Relaxed structures: P4/nmm InBi(001) on P4/mmm Sr2Nb5O9(001)

4 cells of InBi(001) on 5 of Sr2Nb5O9(001), with [010] along [120]; the film is strained by −4.9% and −4.9% in the plane and +10.3% along its normal. The learned potential PET-MAD placed the film on the substrate, for up to three pairs of terminations. DFT then relaxed up to 6 Å on each side of the interface, with the rest of the substrate held and the rest of the film rigid, and the same atoms of each slab alone.

The interface (24 Bi, 24 In, 25 Nb, 45 O and 10 Sr atoms), relaxed in r2SCAN+rVV10:
128
Lattice="4.14 8.28 0 -8.28 4.14 0 0 0 43.2" pbc="T T F"
O -4.139 2.073 7.582
O 0.001 2.073 7.582
O -6.215 4.143 7.58
O -2.075 4.143 7.58
O 2.065 4.142 7.58
O -4.139 6.213 7.582
O 0.001 6.213 7.582
O -2.075 8.283 7.58
O 2.065 8.283 7.58
O -4.139 10.353 7.582
Nb -2.065 2.077 7.7
Nb -6.205 6.217 7.7
Nb -2.065 6.217 7.7
Nb 2.075 6.217 7.7
Nb -2.065 10.357 7.7
Nb -4.139 2.069 9.639
Nb 0.001 2.069 9.639
Nb -6.207 4.134 9.64
Nb -2.068 4.134 9.64
Nb -4.139 6.209 9.639
Nb 0.001 6.209 9.639
Nb -6.207 8.274 9.64
Nb -2.067 8.274 9.64
Nb 2.073 8.274 9.64
Nb -4.139 10.349 9.639
O -8.279 4.139 9.764
O -4.139 4.139 9.764
O 0.001 4.139 9.764
O -4.139 8.279 9.764
O 0.001 8.279 9.764
Nb -2.068 2.071 11.68
Nb -6.208 6.21 11.68
Nb -2.068 6.21 11.68
Nb 2.072 6.21 11.68
Nb -2.068 10.351 11.68
O -4.14 2.07 11.83
O 0 2.07 11.83
O -6.21 4.14 11.83
O -2.07 4.14 11.83
O 2.07 4.14 11.83
O -4.14 6.21 11.83
O 0 6.21 11.83
O -2.07 8.28 11.83
O 2.07 8.28 11.83
O -4.14 10.35 11.83
Sr -8.263 4.135 13.643
Sr 0.007 4.126 13.583
Sr -4.119 4.153 13.602
Sr -4.105 8.273 13.629
Sr 0.028 8.257 13.604
O -6.247 6.295 13.714
O -2.131 2.193 13.758
O 1.9 6.131 13.762
O -1.97 6.16 13.806
O -1.949 10.316 13.757
O -4.153 6.216 15.493
O 2.047 8.295 15.456
O -4.14 10.315 15.468
O 0.04 2.097 15.577
O -6.161 4.143 15.604
Nb -2.038 2.083 15.716
Nb -6.159 6.221 15.66
Nb 2.103 6.195 15.717
O -1.978 8.273 15.722
Nb -2 10.331 15.725
Nb -2.003 6.204 15.788
O -6.171 8.298 15.842
O -4.101 2.097 15.918
O -2.021 4.126 15.867
O 0.01 6.179 15.981
Sr -4.077 12.357 17.414
Sr -4.237 4.371 17.525
Sr -3.977 8.34 17.517
O -1.746 1.777 17.577
Sr 0.084 3.807 17.611
O -6.206 6.114 17.565
O -2.574 6.251 17.589
O 2.291 6.599 17.559
Sr 0.392 8.317 17.61
O -2.406 10.396 17.563
Bi -3.409 2.644 20.423
Bi -1.242 6.79 20.372
Bi -5.668 8.974 20.445
Bi -7.388 4.893 20.544
In -3.437 7.862 22.184
In -1.303 1.678 22.348
In -2.345 4.758 22.311
In -4.438 11.033 22.298
In -0.3 8.869 22.401
In -5.419 3.686 22.461
In 0.697 5.86 22.529
In -6.459 6.918 22.521
Bi -4.335 5.807 24.323
Bi -2.464 9.841 24.276
Bi -0.354 3.719 24.381
Bi 1.839 7.937 24.365
Bi -3.388 2.721 26.06
Bi -7.528 4.791 26.06
Bi -1.318 6.861 26.06
Bi -5.458 8.931 26.06
In -1.317 1.686 28.058
In -5.457 3.756 28.058
In -2.351 4.789 28.053
In 0.753 5.826 28.058
In -6.491 6.859 28.053
In -3.387 7.896 28.058
In -0.281 8.929 28.053
In -4.421 10.999 28.053
Bi -0.279 3.756 30.049
Bi -4.419 5.825 30.049
Bi 1.791 7.896 30.049
Bi -2.349 9.966 30.049
Bi -3.395 2.725 31.746
Bi -7.535 4.795 31.746
Bi -1.325 6.865 31.746
Bi -5.465 8.935 31.746
In -1.319 1.696 33.723
In -5.459 3.766 33.723
In -2.355 4.791 33.721
In 0.751 5.836 33.723
In -6.495 6.861 33.721
In -3.389 7.906 33.723
In -0.285 8.931 33.721
In -4.425 11.001 33.721
Bi -0.28 3.765 35.648
Bi -4.42 5.835 35.648
Bi 1.79 7.905 35.648
Bi -2.35 9.976 35.648

The strained slab of P4/nmm InBi(001) alone (24 Bi and 24 In atoms), relaxed in r2SCAN+rVV10:
48
Lattice="4.14 8.28 0 -8.28 4.14 0 0 0 28.8" pbc="T T F"
Bi -3.394 2.746 6.751
Bi -7.536 4.817 6.752
Bi -1.325 6.888 6.751
Bi -5.465 8.957 6.752
In -1.326 1.707 8.707
In -5.466 3.777 8.703
In -2.356 4.814 8.704
In 0.744 5.848 8.705
In -6.497 6.884 8.705
In -3.396 7.918 8.706
In -0.282 8.952 8.706
In -4.423 11.022 8.705
Bi -0.286 3.773 10.701
Bi -4.426 5.842 10.7
Bi 1.79 7.909 10.702
Bi -2.349 9.98 10.701
Bi -3.391 2.736 12.403
Bi -7.531 4.806 12.403
Bi -1.321 6.876 12.403
Bi -5.461 8.946 12.403
In -1.319 1.702 14.401
In -5.459 3.771 14.401
In -2.354 4.804 14.397
In 0.751 5.842 14.401
In -6.494 6.874 14.397
In -3.389 7.911 14.401
In -0.284 8.944 14.397
In -4.424 11.014 14.397
Bi -0.282 3.771 16.393
Bi -4.422 5.841 16.393
Bi 1.788 7.911 16.393
Bi -2.352 9.981 16.393
Bi -3.397 2.74 18.089
Bi -7.537 4.811 18.089
Bi -1.327 6.881 18.089
Bi -5.467 8.951 18.089
In -1.322 1.711 20.067
In -5.462 3.781 20.067
In -2.357 4.807 20.065
In 0.748 5.851 20.067
In -6.497 6.877 20.065
In -3.392 7.921 20.067
In -0.287 8.947 20.065
In -4.428 11.017 20.065
Bi -0.282 3.781 21.991
Bi -4.422 5.851 21.991
Bi 1.788 7.921 21.991
Bi -2.352 9.991 21.991

The interface (24 Bi, 24 In, 25 Nb, 45 O and 10 Sr atoms), relaxed in r2SCAN+rVV10:
128
Lattice="4.14 8.28 0 -8.28 4.14 0 0 0 43.2" pbc="T T F"
O -2.095 2.054 7.471
O -6.235 6.194 7.471
O -2.095 6.194 7.471
O 2.045 6.194 7.471
O -2.095 10.334 7.471
Sr -8.263 4.144 7.808
Sr -4.123 4.144 7.808
Sr 0.017 4.144 7.808
Sr -4.123 8.284 7.808
Sr 0.017 8.284 7.808
O -4.143 2.071 9.418
Nb -2.069 2.069 9.42
O -0.003 2.071 9.418
O -6.205 4.136 9.418
O -2.065 4.136 9.418
Nb -6.209 6.209 9.42
O -4.143 6.211 9.418
Nb -2.069 6.209 9.42
O -0.003 6.211 9.418
Nb 2.071 6.209 9.42
O -6.205 8.276 9.418
O -2.065 8.276 9.418
O 2.075 8.276 9.418
Nb -2.069 10.349 9.42
O -4.143 10.351 9.418
O -2.079 2.063 11.374
O -6.219 6.204 11.374
O -2.079 6.204 11.374
O 2.061 6.204 11.374
O -2.079 10.344 11.374
Sr -8.275 4.143 11.603
Sr -4.135 4.143 11.603
Sr 0.005 4.143 11.603
Sr -4.135 8.284 11.603
Sr 0.005 8.284 11.603
O -0.001 2.068 13.304
O -6.211 4.138 13.312
O -2.07 4.14 13.304
O 2.069 4.136 13.304
O -4.141 6.209 13.304
O -0.002 6.209 13.312
O -2.071 8.28 13.304
O 2.068 8.276 13.305
O -4.144 10.349 13.304
O -0.004 10.35 13.305
Nb -2.072 2.068 13.465
Nb -6.21 6.206 13.469
Nb -2.07 6.21 13.469
Nb 2.065 6.206 13.469
Nb -2.075 10.35 13.469
O -4.143 4.138 15.397
O -0.001 4.139 15.396
O -4.141 8.278 15.39
O -0.002 8.277 15.397
O 4.139 8.278 15.397
Nb 0.005 2.069 15.48
Nb -6.212 4.14 15.499
Nb -2.072 4.145 15.479
Nb 2.069 4.139 15.485
Nb -4.141 6.208 15.485
Nb 0 6.208 15.499
Nb -2.072 8.281 15.484
Nb 2.069 8.274 15.48
Nb -4.141 10.347 15.484
Nb -0.007 10.348 15.48
O -4.128 2.075 17.517
Nb -2.072 2.067 17.474
O -0.016 2.064 17.517
O -6.212 4.138 17.547
O -2.066 4.124 17.516
O 2.076 4.151 17.521
Nb -6.223 6.217 17.509
O -4.155 6.216 17.521
Nb -2.082 6.195 17.509
O -0.002 6.209 17.547
Nb 2.078 6.218 17.509
O -2.079 8.264 17.52
O 2.064 8.292 17.518
O -4.128 10.34 17.52
Nb -2.06 10.338 17.509
Bi 1.087 3.044 20.409
Bi -3.067 5.182 20.402
Bi 3.08 7.18 20.407
Bi -1.056 9.317 20.4
In 0.032 1.022 22.337
In -4.152 3.055 22.338
In -1.044 4.132 22.332
In 1.062 8.229 22.343
In 2.101 5.123 22.378
In -5.139 6.198 22.378
In -2.08 7.239 22.37
In -3.116 10.297 22.369
Bi -2.058 2.043 24.308
Bi -6.202 4.106 24.329
Bi 0.006 6.178 24.329
Bi -4.128 8.25 24.391
Bi 1.045 3.073 26.063
Bi -3.095 5.144 26.063
Bi 3.115 7.213 26.063
Bi -1.025 9.284 26.063
In 0.012 1.002 28.057
In -4.128 3.071 28.057
In -1.024 4.109 28.061
In 2.082 5.141 28.057
In -5.164 6.179 28.061
In -2.058 7.212 28.057
In 1.046 8.249 28.061
In -3.094 10.319 28.061
Bi -2.056 2.038 30.052
Bi -6.196 4.108 30.052
Bi 0.014 6.178 30.052
Bi -4.126 8.248 30.052
Bi 1.038 3.078 31.749
Bi -3.102 5.148 31.749
Bi 3.108 7.218 31.749
Bi -1.032 9.288 31.749
In 0.008 1.004 33.724
In -4.132 3.074 33.724
In -1.026 4.119 33.726
In 2.078 5.144 33.724
In -5.166 6.189 33.726
In -2.062 7.214 33.724
In 1.044 8.259 33.726
In -3.096 10.329 33.726
Bi -2.057 2.048 35.651
Bi -6.197 4.118 35.651
Bi 0.013 6.188 35.651
Bi -4.127 8.258 35.651
